Relaxed structures from a DFT study of these cases:
- HfCl4 adsorbed on a full inhibitor layer of butylphosphonic acid (bound by BuPO3H2 + OH* → PC4H10O3* + H2O; 3.4 per nm²) on amorphous TiO2 with 4.1 OH per nm²
- the reaction [C4H10O3P]H* + HfCl4 → [C4H10O3P]HfCl3* + HCl at a full inhibitor layer of butylphosphonic acid (bound by BuPO3H2 + OH* → PC4H10O3* + H2O; 3.4 per nm²) on amorphous TiO2 with 4.1 OH per nm²
- the reaction O-H* + HfCl4 → O-HfCl3* + HCl at a full inhibitor layer of butylphosphonic acid (bound by BuPO3H2 + OH* → PC4H10O3* + H2O; 3.4 per nm²) on amorphous TiO2 with 4.1 OH per nm²
- HfCl4 adsorbed on a full inhibitor layer of butylphosphonic acid (bound by BuPO3H2 + OH* → PC4H10O3* + H2O; 3.4 per nm²), less one molecule per cell, on amorphous TiO2 with 4.1 OH per nm²
- the reaction [C4H10O3P]H* + HfCl4 → [C4H10O3P]HfCl3* + HCl at a full inhibitor layer of butylphosphonic acid (bound by BuPO3H2 + OH* → PC4H10O3* + H2O; 3.4 per nm²), less one molecule per cell, on amorphous TiO2 with 4.1 OH per nm²
- the reaction O-H* + HfCl4 → O-HfCl3* + HCl at a full inhibitor layer of butylphosphonic acid (bound by BuPO3H2 + OH* → PC4H10O3* + H2O; 3.4 per nm²), less one molecule per cell, on amorphous TiO2 with 4.1 OH per nm²

They can include metastable forms and reference structures, such as a clean host or a free molecule. Learned potentials proposed many of the starting structures, and made any amorphous part.

A slab (C20Cl3H50HfO85P5Ti36), relaxed in r2SCAN+rVV10 with the first 47 atoms held:
200
Lattice="13 0 0 -6.5 11.2583 0 0 0 32.5" pbc="T T F"
O 7.145 3.862 6
O -3.152 5.491 6.403
O 4.19 3.112 6.476
O 3.922 0.177 6.751
Ti 8.773 4.061 6.781
O -2.293 8.465 6.923
O 9.6 2.466 7.042
Ti 5.65 3.967 7.07
Ti -2.344 6.75 7.476
Ti 3.905 1.723 7.724
O 5.365 5.664 7.66
Ti -2.189 10.043 7.885
O -0.652 6.258 7.987
Ti 9.406 1.253 8.396
O 8.118 4.448 8.43
O 4.618 8.38 8.356
O 4.009 11.092 8.418
O 5.609 2.754 8.466
O 7.615 0.843 8.588
O 2.293 1.978 8.579
O -0.467 9.516 8.633
O -3.709 9.711 8.83
Ti 5.281 6.845 9.042
O 4.681 0.531 9.054
O -3.212 6.684 9.059
O 7.301 7.459 9.077
O 1.489 4.777 9.332
O 6.505 10.214 9.358
Ti 4.756 9.804 9.48
Ti 6.247 1.338 9.596
Ti 8.244 5.801 9.605
Ti 0.101 5.889 9.558
Ti -5.105 9.102 9.731
O 9.809 2.031 9.945
O 3.756 6.204 9.909
Ti 1.299 1.832 10.098
Ti 0.307 9.35 10.187
O 2.165 9.78 10.227
O -0.526 1.768 10.281
O 6.402 5.481 10.282
O 0.693 7.411 10.531
Ti 2.87 4.807 10.566
O -1.097 5.112 10.661
O 4.293 3.589 10.766
O 5.373 8.192 10.752
O -0.17 11.157 10.923
O 1.778 0.325 10.963
O 6.784 2.555 11.083
O 8.942 5.03 11.128
Ti 11.002 1.463 11.223
O 4.355 10.756 11.243
O 1.807 3.081 11.316
Ti 5.806 4.267 11.436
O -1.363 8.975 11.354
O -4.373 8.902 11.462
Ti -2.425 4.991 11.871
Ti 2.7 10.105 11.907
O 2.071 5.472 12.118
O 8.79 0.689 12.186
O 10.775 3.106 12.194
O 4.816 5.7 12.329
Ti 1.56 7.257 12.377
O 3.141 8.268 12.424
Ti -2.88 8.518 12.362
O -2.491 6.757 12.544
Ti 5.133 7.657 12.451
O 0.877 9.402 12.494
Ti -0.668 10.459 12.533
Ti 7.5 1.83 12.687
Ti -4.221 11.256 12.732
O 6.88 7.288 12.939
O 11.951 1.18 13.109
O -2.549 10.374 13.058
Ti 2.043 3.366 13.167
O 6.337 3.955 13.336
O 6.277 0.744 13.415
O 2.45 1.591 13.44
O 5.461 9.282 13.505
O -5.438 10.475 13.805
Ti -1.271 3.098 13.874
O -1.941 4.871 13.868
O 0.836 6.941 13.911
O 0.485 3.521 14.011
O 3.5 3.961 14.047
O 8.486 2.593 14.071
Ti 4.874 5.09 14.135
O -3.808 8.141 14.114
Ti 7.358 8.549 14.111
Ti 5.337 10.983 14.192
O 4.628 6.962 14.391
O 8.513 5.466 14.487
O 3.52 10.945 14.517
Ti -2.855 6.423 14.611
Ti 7.473 4.129 14.989
O -1.438 7.686 14.982
H -1.337 10.837 15.29
O 11.007 2.471 15.365
O 1.412 9.026 15.397
Ti 0.188 7.502 15.621
Ti 9.281 1.964 15.692
O 6.115 2.491 15.68
O 6.019 5.152 15.67
H -3.712 10.121 15.704
O 6.713 8.127 15.768
O 12.381 0.136 15.992
O 7.801 0.612 15.993
H 3.485 1.248 16.024
Ti 2.643 10.063 16.023
Cl 3.022 5.882 16.148
Ti 5.071 7.433 16.118
C -1.317 11.219 16.311
P 6.421 1.225 16.424
O 8.552 3.366 16.42
O 4.034 8.888 16.377
O -2.847 6 16.465
C 3.794 0.457 16.711
O 0.299 6.019 16.683
C -3.731 10.584 16.694
H -4.727 11.022 16.808
H -0.987 10.398 16.95
O 10.113 0.57 17.01
H 5.635 4.489 17.054
P 11.637 0.499 17.304
Cl 1.721 2.991 17.442
O -0.108 8.491 17.454
H -2.565 8.967 17.588
H 3.832 0.906 17.71
H -4.303 8.761 17.709
C -3.501 9.505 17.743
H -1.276 2.741 17.789
O -1.688 4.166 17.834
P -2.573 5.369 17.844
H 8.043 5.125 17.922
O 1.972 9.944 17.927
O 6.541 1.534 17.984
O -0.919 1.796 17.983
O 5.469 4.283 18.036
Hf 1.488 5.235 18.008
O 5.174 6.801 18.009
H 5.859 9.61 17.955
H 6.263 2.448 18.169
H 2.871 7.714 18.449
P 1.002 8.874 18.384
C 5.501 10.478 18.511
O 1.924 7.524 18.554
C 8.835 5.099 18.67
O -1.937 6.537 18.716
H 9.05 2.965 18.811
P 4.842 5.517 18.788
H -3.481 9.931 18.753
O 3.35 5.322 19.003
H 4.547 10.196 18.968
H 0.929 0 19.113
H 8.699 5.967 19.323
H -1.207 6.199 19.271
C 8.787 3.796 19.469
C 6.521 10.867 19.582
H 7.755 3.611 19.786
H 7.295 8.877 19.817
H -0.493 9.926 19.81
C 0.368 9.276 20.001
H 12.624 0.42 20.198
Cl 0.434 5.264 20.2
H 6.684 5.783 20.204
H -2.285 4.035 20.401
C 5.627 5.577 20.39
H -0.022 8.348 20.432
H 3.176 8.873 20.452
C 6.871 9.664 20.451
H 1.724 10.885 20.457
H 10.08 1.646 20.627
H 5.633 3.419 20.618
C 9.695 3.768 20.693
H 5.216 6.449 20.909
H 5.949 9.251 20.879
C 1.372 9.964 20.931
H 3.296 4.181 21.157
C 5.449 4.306 21.236
H -4.227 10.424 21.155
C 9.709 2.39 21.34
C 2.566 9.102 21.334
H 9.367 4.525 21.416
H 8.704 2.082 21.644
C -5.155 10.018 21.566
H 2.21 8.138 21.714
H 0.835 10.263 21.836
C 4.087 4.176 21.91
H 6.231 4.301 22.003
H 3.852 10.725 21.978
H 4.142 2.022 22.131
H 10.353 2.359 22.221
H -4.897 9.144 22.168
H -5.579 10.773 22.232
C 3.438 9.794 22.373
H 3.915 5.057 22.54
H 4.272 9.162 22.683
C 3.994 2.91 22.75
H 3.016 2.821 23.226
H 2.859 10.042 23.265
H 4.753 2.897 23.536

A slab (C20Cl3H50HfO85P5Ti36), relaxed in r2SCAN+rVV10 with the first 47 atoms held:
200
Lattice="13 0 0 -6.5 11.2583 0 0 0 32.5" pbc="T T F"
O 7.145 3.862 6
O -3.152 5.491 6.403
O 4.19 3.112 6.476
O 3.922 0.177 6.751
Ti 8.773 4.061 6.781
O -2.293 8.465 6.923
O 9.6 2.466 7.042
Ti 5.65 3.967 7.07
Ti -2.344 6.75 7.476
Ti 3.905 1.723 7.724
O 5.365 5.664 7.66
Ti -2.189 10.043 7.885
O -0.652 6.258 7.987
Ti 9.406 1.253 8.396
O 8.118 4.448 8.43
O 4.618 8.38 8.356
O 4.009 11.092 8.418
O 5.609 2.754 8.466
O 7.615 0.843 8.588
O 2.293 1.978 8.579
O -0.467 9.516 8.633
O -3.709 9.711 8.83
Ti 5.281 6.845 9.042
O 4.681 0.531 9.054
O -3.212 6.684 9.059
O 7.301 7.459 9.077
O 1.489 4.777 9.332
O 6.505 10.214 9.358
Ti 4.756 9.804 9.48
Ti 6.247 1.338 9.596
Ti 8.244 5.801 9.605
Ti 0.101 5.889 9.558
Ti -5.105 9.102 9.731
O 9.809 2.031 9.945
O 3.756 6.204 9.909
Ti 1.299 1.832 10.098
Ti 0.307 9.35 10.187
O 2.165 9.78 10.227
O -0.526 1.768 10.281
O 6.402 5.481 10.282
O 0.693 7.411 10.531
Ti 2.87 4.807 10.566
O -1.097 5.112 10.661
O 4.293 3.589 10.766
O 5.373 8.192 10.752
O -0.17 11.157 10.923
O 1.778 0.325 10.963
O 6.787 2.583 11.089
O 8.878 5.012 11.141
Ti 10.99 1.416 11.197
O 1.832 3.081 11.332
O -1.369 8.982 11.349
O 4.378 10.713 11.272
Ti 5.813 4.26 11.449
O -4.439 8.821 11.442
Ti -2.465 4.954 11.811
Ti 2.656 10.138 11.92
O 10.718 3.065 12.111
O 2.015 5.548 12.098
O 8.796 0.709 12.167
Ti 1.532 7.308 12.28
Ti -2.899 8.585 12.311
O 4.737 5.655 12.358
Ti 5.076 7.583 12.395
O 3.132 8.182 12.356
O 0.945 9.323 12.421
O -2.55 6.777 12.465
Ti 2.157 0.043 12.743
Ti 7.464 1.826 12.689
Ti -0.709 10.346 12.72
O -2.687 10.517 12.863
O 6.799 7.11 13.01
O 11.956 1.185 13.072
Ti 1.978 3.347 13.196
O 6.232 0.747 13.397
O 6.306 3.928 13.365
O 5.412 9.089 13.521
O 2.22 1.603 13.598
O -2.099 4.81 13.731
O -5.564 10.385 13.706
Ti -1.325 3.06 13.767
O 0.441 6.826 13.793
O 0.37 3.755 13.851
H 0.387 5.867 13.963
O -3.818 8.204 14.045
O 8.425 2.634 14.086
Ti 7.289 8.449 14.085
Ti 5.31 10.882 14.06
O 3.352 3.996 14.173
Ti 4.811 5.029 14.164
O -0.917 9.163 14.2
O 3.49 10.775 14.334
Ti -3.014 6.426 14.363
O 4.266 6.782 14.588
O 8.548 5.483 14.911
H 4.685 0.202 15.142
Ti 7.393 4.082 15.135
O 10.979 2.51 15.286
O 1.535 8.794 15.311
Ti -0.228 7.963 15.365
O -1.826 6.988 15.535
O 5.983 5.184 15.622
O 7.753 0.556 15.741
Ti 9.278 1.944 15.68
O 6.175 2.559 15.848
O 6.697 8.023 15.75
O 5.823 11.182 15.814
H 2.22 0.021 15.854
Ti 2.672 9.958 15.93
Ti 5.043 7.36 16.119
C 4.948 0.244 16.197
P 6.454 1.17 16.369
O 4.05 8.864 16.378
O 8.571 3.283 16.509
O 0.526 6.165 16.533
H 3.661 1.928 16.573
H -2.229 4.795 16.601
H -1.386 10.489 16.553
O 0.629 3.67 16.765
C 2.522 0.123 16.901
O 10.149 0.544 16.877
C 3.817 0.926 16.981
H 2.629 4.092 17.039
O 3.464 4.588 16.968
H 0.102 2.809 17.059
H -3.115 9.38 17.09
P 11.704 0.454 17.166
O -0.347 8.71 17.184
H 1.733 0.705 17.388
P 0.024 4.987 17.357
H 8.856 6.31 17.402
H -4.817 9.466 17.485
O -0.68 1.741 17.596
C -1.739 4.837 17.573
C -3.876 10.013 17.556
O 1.733 10.087 17.719
O 4.77 6.493 17.806
H 1.389 6.998 17.763
O 6.764 1.212 17.929
H 4.101 1.041 18.033
H -1.889 3.859 18.043
H 6.224 4.011 17.969
H 7.442 0.54 18.142
H -1.902 6.925 18.141
H 6.185 9.755 18.064
P 0.779 8.985 18.197
P 4.18 5.148 18.266
C 9.174 6.031 18.413
O 1.619 7.69 18.434
C 5.455 10.473 18.449
C -2.304 5.957 18.456
H 8.751 5.038 18.602
H 4.524 9.92 18.588
H -3.624 10.117 18.616
H 5.019 3.046 18.804
C 5.475 4.04 18.762
O 0.571 5.12 18.802
H 7.568 7.219 19.278
H -3.853 7.997 19.316
O 3.192 5.297 19.402
C 8.637 7.038 19.42
H -1.972 5.787 19.485
H 0.359 0.393 19.595
H -0.527 10.367 19.581
H 7.831 3.159 19.747
C 0.052 9.453 19.755
C 5.941 11.081 19.765
H -0.668 8.659 19.981
H 2.659 10.704 19.959
H 11.71 0.55 20.133
C 6.1 4.386 20.114
H 6.599 5.358 20.057
Cl 2.644 2.403 20.329
Hf 1.537 4.497 20.41
H 8.787 6.693 20.446
H 6.931 9.302 20.447
C 7.097 3.316 20.546
H 7.872 0.475 20.558
H 6.558 2.368 20.652
C 6.189 10.015 20.824
C 1.967 10.842 20.794
H 5.317 4.48 20.872
C 1.043 9.632 20.914
H 1.635 8.72 21.034
H 5.27 9.439 20.986
Cl -0.487 3.561 21.253
H 8.387 4.585 21.74
C 7.804 3.667 21.846
H 0.451 9.73 21.829
H 9.932 0.671 21.974
H -5.402 11.179 21.986
C 6.67 10.621 22.134
C 2.752 11.082 22.077
H 8.492 2.877 22.152
Cl 1.913 5.978 22.185
H 3.348 10.206 22.342
H 12.434 0.063 22.535
H 7.087 3.821 22.656
H 8.581 0.032 22.913
H 6.852 9.853 22.888

A slab (C16Cl4H42HfO83P4Ti36), relaxed in r2SCAN+rVV10 with the first 47 atoms held:
186
Lattice="13 0 0 -6.5 11.2583 0 0 0 30" pbc="T T F"
O 7.145 3.862 6
O -3.152 5.491 6.403
O 4.19 3.112 6.476
O 3.922 0.177 6.751
Ti 8.773 4.061 6.781
O -2.293 8.465 6.923
O 9.6 2.466 7.042
Ti 5.65 3.967 7.069
Ti -2.344 6.75 7.475
Ti 3.905 1.723 7.724
O 5.365 5.664 7.66
Ti -2.189 10.043 7.885
O -0.652 6.258 7.987
Ti 9.406 1.253 8.396
O 8.118 4.448 8.43
O 4.618 8.38 8.356
O 4.009 11.092 8.418
O 5.609 2.754 8.466
O 7.615 0.843 8.588
O 2.293 1.978 8.579
O -0.467 9.516 8.633
O -3.709 9.711 8.83
Ti 5.281 6.845 9.042
O 4.681 0.531 9.054
O -3.212 6.684 9.059
O 7.301 7.459 9.077
O 1.489 4.777 9.332
O 6.505 10.214 9.357
Ti 4.756 9.804 9.48
Ti 6.247 1.338 9.596
Ti 8.244 5.801 9.605
Ti 0.101 5.889 9.558
Ti -5.105 9.102 9.731
O 9.809 2.031 9.945
O 3.756 6.204 9.909
Ti 1.299 1.832 10.098
Ti 0.307 9.35 10.187
O 2.165 9.78 10.227
O -0.526 1.768 10.281
O 6.402 5.481 10.282
O 0.693 7.411 10.531
Ti 2.87 4.807 10.566
O -1.097 5.112 10.661
O 4.293 3.589 10.766
O 5.373 8.192 10.752
O -0.17 11.157 10.923
O 1.778 0.325 10.963
O 6.778 2.567 11.09
O 8.879 5.012 11.144
Ti 10.989 1.417 11.197
O 1.814 3.089 11.332
O -1.367 8.974 11.323
O 4.381 10.727 11.257
Ti 5.807 4.259 11.439
O -4.465 8.801 11.447
Ti -2.464 4.948 11.808
Ti 2.684 10.108 11.942
O 10.675 3.057 12.141
O 1.985 5.527 12.105
O 8.794 0.697 12.169
O 4.705 5.615 12.325
Ti 1.524 7.308 12.28
Ti -2.898 8.591 12.273
O -2.527 6.78 12.446
Ti 5.105 7.543 12.393
O 3.139 8.159 12.357
O 0.945 9.322 12.406
Ti 7.453 1.78 12.665
Ti -0.726 10.345 12.706
Ti 2.176 0.098 12.753
O -2.684 10.533 12.809
O 6.842 7.061 12.952
O 11.915 1.196 13.1
Ti 1.909 3.414 13.202
O 6.279 3.915 13.354
O 5.513 9.081 13.431
O 6.279 0.695 13.496
O 2.257 1.674 13.574
O -2.135 4.816 13.736
O -5.532 10.43 13.72
Ti -1.436 3.029 13.83
O 0.389 6.83 13.754
O 0.286 3.69 13.881
H 0.253 5.877 13.899
O -3.767 8.226 14.01
Ti 7.331 8.449 13.983
Ti 5.346 10.868 14.045
O 8.304 2.572 14.132
Ti 4.774 5.009 14.148
O 3.24 4.102 14.248
O -0.925 9.201 14.17
O 3.541 10.61 14.156
Ti -2.985 6.459 14.335
O 4.456 6.797 14.506
O 8.533 5.544 14.933
H 7.182 0.282 15.032
Ti 7.428 4.161 15.052
O 1.59 8.702 15.168
O 10.701 2.552 15.304
Ti -0.211 8.029 15.351
O -1.79 6.997 15.489
O 7.928 0.278 15.662
O 5.873 4.885 15.674
O 6.8 8.005 15.653
O 12.29 0.078 15.79
Ti 9.051 1.875 15.782
Ti 2.687 9.89 15.813
Ti 5.132 7.446 16.097
O 4.231 8.958 16.226
H 2.245 1.3 16.361
O 8.103 3.171 16.53
O 0.532 6.365 16.568
O 0.295 3.886 16.841
O 10.082 0.51 16.867
H -2.341 5.037 16.857
H 2.203 6.31 16.898
H 2.894 3.686 16.979
O 3.197 6.277 16.99
O -0.407 8.984 17.021
P 11.64 0.545 17.149
H 4.577 1.876 17.134
H -0.224 3.016 17.152
H -3.518 11.208 17.232
C 2.624 0.978 17.335
P -0.061 5.253 17.437
H 8.723 6.394 17.458
O -0.877 1.878 17.612
O 1.988 9.616 17.65
C 3.726 1.907 17.828
H 5.278 4.112 17.845
C -1.815 5.26 17.788
H 6.203 0.325 17.887
O 5.31 6.777 17.91
H -2.041 7.404 17.942
H 1.781 0.979 18.031
C 3.252 3.349 17.955
P 0.555 9.446 18.12
H 6.573 10.295 18.211
P 4.036 6.015 18.321
H 4.92 9.698 18.253
C 4.377 4.264 18.446
H -1.942 4.376 18.425
C 5.533 10.586 18.405
C -2.381 6.509 18.465
C 9.092 6.505 18.485
H -4.141 8.656 18.52
H 2.401 3.403 18.638
H 4.105 1.563 18.796
O 0.674 5.345 18.84
C -0.033 10.998 18.773
H 6.864 2.428 18.927
H 8.728 5.632 19.037
H 8.459 0.496 19.061
C -4.475 7.782 19.088
H 7.435 7.767 19.082
H 0.728 6.26 19.165
O 0.509 8.322 19.235
H -0.96 10.818 19.326
H 4.641 4.057 19.486
H -1.997 6.575 19.489
O 3.346 6.583 19.542
C 7.508 0.496 19.604
C 5.38 11.104 19.837
H 12.4 0.801 19.947
C 7.096 1.938 19.88
H 1.185 8.466 19.95
H 10.822 0.036 20.049
H 9.104 2.739 19.989
H -4.149 7.909 20.124
H 6.175 1.954 20.474
H 1.192 11.234 20.548
C 8.194 2.712 20.596
H 6.993 9.933 20.639
H 5.445 9.128 20.678
H 7.89 3.74 20.796
C 5.929 10.099 20.843
Cl 5.909 6.057 21.164
Cl 2.504 8.772 21.444
H 8.446 2.246 21.551
Hf 3.678 6.661 21.649
Cl 2.323 4.799 21.935
C 5.735 10.546 22.284
H 12.739 0.24 22.465
H 4.676 10.679 22.512
H 6.135 9.814 22.986
Cl 4.149 7.15 23.892

A slab (C16Cl4H42HfO83P4Ti36), relaxed in r2SCAN+rVV10 with the first 47 atoms held:
186
Lattice="13 0 0 -6.5 11.2583 0 0 0 30" pbc="T T F"
O 7.145 3.862 6
O -3.152 5.491 6.403
O 4.19 3.112 6.476
O 3.922 0.177 6.751
Ti 8.773 4.061 6.781
O -2.293 8.465 6.923
O 9.6 2.466 7.042
Ti 5.65 3.967 7.069
Ti -2.344 6.75 7.475
Ti 3.905 1.723 7.724
O 5.365 5.664 7.66
Ti -2.189 10.043 7.885
O -0.652 6.258 7.987
Ti 9.406 1.253 8.396
O 8.118 4.448 8.43
O 4.618 8.38 8.356
O 4.009 11.092 8.418
O 5.609 2.754 8.466
O 7.615 0.843 8.588
O 2.293 1.978 8.579
O -0.467 9.516 8.633
O -3.709 9.711 8.83
Ti 5.281 6.845 9.042
O 4.681 0.531 9.054
O -3.212 6.684 9.059
O 7.301 7.459 9.077
O 1.489 4.777 9.332
O 6.505 10.214 9.357
Ti 4.756 9.804 9.48
Ti 6.247 1.338 9.596
Ti 8.244 5.801 9.605
Ti 0.101 5.889 9.558
Ti -5.105 9.102 9.731
O 9.809 2.031 9.945
O 3.756 6.204 9.909
Ti 1.299 1.832 10.098
Ti 0.307 9.35 10.187
O 2.165 9.78 10.227
O -0.526 1.768 10.281
O 6.402 5.481 10.282
O 0.693 7.411 10.531
Ti 2.87 4.807 10.566
O -1.097 5.112 10.661
O 4.293 3.589 10.766
O 5.373 8.192 10.752
O -0.17 11.157 10.923
O 1.778 0.325 10.963
O 6.782 2.569 11.086
O 8.88 5.017 11.147
Ti 10.99 1.418 11.198
O 1.817 3.089 11.33
O -1.362 8.975 11.334
O 4.383 10.726 11.259
Ti 5.808 4.258 11.438
O -4.465 8.802 11.446
Ti -2.463 4.951 11.81
Ti 2.684 10.108 11.941
O 10.677 3.061 12.137
O 1.987 5.528 12.105
O 8.798 0.695 12.174
O 4.708 5.618 12.327
Ti 1.527 7.309 12.278
Ti -2.9 8.592 12.274
Ti 5.107 7.544 12.393
O 3.142 8.159 12.358
O 0.95 9.321 12.413
O -2.522 6.783 12.45
Ti 7.458 1.787 12.662
Ti -0.721 10.343 12.717
Ti 2.177 0.094 12.753
O -2.681 10.528 12.818
O 6.842 7.063 12.96
O 11.91 1.196 13.1
Ti 1.912 3.412 13.198
O 6.283 3.912 13.347
O 5.512 9.081 13.434
O 6.278 0.705 13.49
O 2.254 1.671 13.573
O -2.143 4.815 13.74
O -5.53 10.428 13.719
Ti -1.432 3.032 13.826
O 0.397 6.845 13.759
O 0.286 3.699 13.86
H 0.28 5.89 13.916
O -3.768 8.229 14.011
Ti 7.327 8.449 13.994
Ti 5.342 10.866 14.045
O 8.324 2.586 14.117
Ti 4.774 5.01 14.147
O 3.243 4.101 14.244
O -0.904 9.216 14.197
O 3.545 10.6 14.181
Ti -2.982 6.463 14.339
O 4.454 6.798 14.514
O 8.527 5.562 14.929
H 7.187 0.3 15.012
Ti 7.434 4.167 15.04
O 1.589 8.707 15.226
O 10.722 2.552 15.31
Ti -0.206 8.024 15.371
O -1.793 7.003 15.498
O 7.94 0.3 15.634
O 5.874 4.874 15.668
O 6.783 8.016 15.664
O 12.292 0.058 15.791
Ti 9.065 1.884 15.77
Ti 2.681 9.909 15.851
Ti 5.121 7.44 16.111
H 2.411 1.221 16.25
O 4.197 8.937 16.285
O 8.116 3.183 16.512
O 0.543 6.313 16.529
O 0.325 3.824 16.768
H -2.315 4.979 16.814
O 10.091 0.514 16.868
H 3.056 3.578 16.868
H 2.232 6.241 16.895
O 3.225 6.206 16.987
H -0.19 2.962 17.107
O -0.401 8.944 17.066
P 11.648 0.525 17.154
H -3.523 11.124 17.23
C 2.659 0.911 17.268
H 4.67 1.707 17.285
P -0.032 5.184 17.387
H 8.756 6.301 17.459
O -0.849 1.851 17.619
C -1.784 5.179 17.747
O 1.93 9.75 17.692
H 1.743 0.969 17.86
C 3.741 1.806 17.862
C 3.318 3.271 17.884
H 5.356 4.028 17.886
O 5.334 6.719 17.903
H -2.008 7.318 17.95
H 7.185 1.046 18.065
H 6.512 10.138 18.107
P 0.554 9.354 18.193
P 4.074 5.934 18.311
H 4.819 9.73 18.325
C 4.421 4.18 18.434
H -1.908 4.28 18.365
C 5.537 10.547 18.399
H 2.413 3.38 18.486
C -2.345 6.412 18.457
C 9.129 6.408 18.484
H -4.104 8.559 18.528
O 0.712 5.254 18.783
H -1.237 10.727 18.805
H 3.974 1.484 18.883
H 9.155 2.536 18.882
H 8.768 5.533 19.034
C 6.985 0.775 19.106
H 0.781 6.174 19.098
C -4.435 7.682 19.094
H 7.475 7.668 19.092
O 0.687 8.079 19.133
C -0.206 10.665 19.165
H 8.98 0.114 19.548
H 6.277 1.521 19.481
H 4.621 3.971 19.489
H -1.954 6.455 19.479
O 3.383 6.485 19.539
C 5.588 11.082 19.831
H -0.267 0.704 19.884
C 8.266 0.851 19.926
C 8.886 2.241 19.899
H 1.338 8.245 19.867
H 11.09 0.151 20.137
H -4.106 7.806 20.129
H -0.255 10.313 20.2
H 8.187 2.991 20.281
H 9.79 2.286 20.508
H 7.123 9.759 20.548
H 5.513 9.09 20.631
C 6.087 10.011 20.795
H 8.045 0.565 20.96
Cl 5.955 5.973 21.153
Cl 2.576 8.727 21.386
Hf 3.736 6.608 21.641
Cl 2.367 4.764 21.974
C 5.98 10.437 22.251
H 0.054 0.09 22.434
H 4.941 10.636 22.523
H 6.353 9.662 22.921
Cl 4.22 7.151 23.869
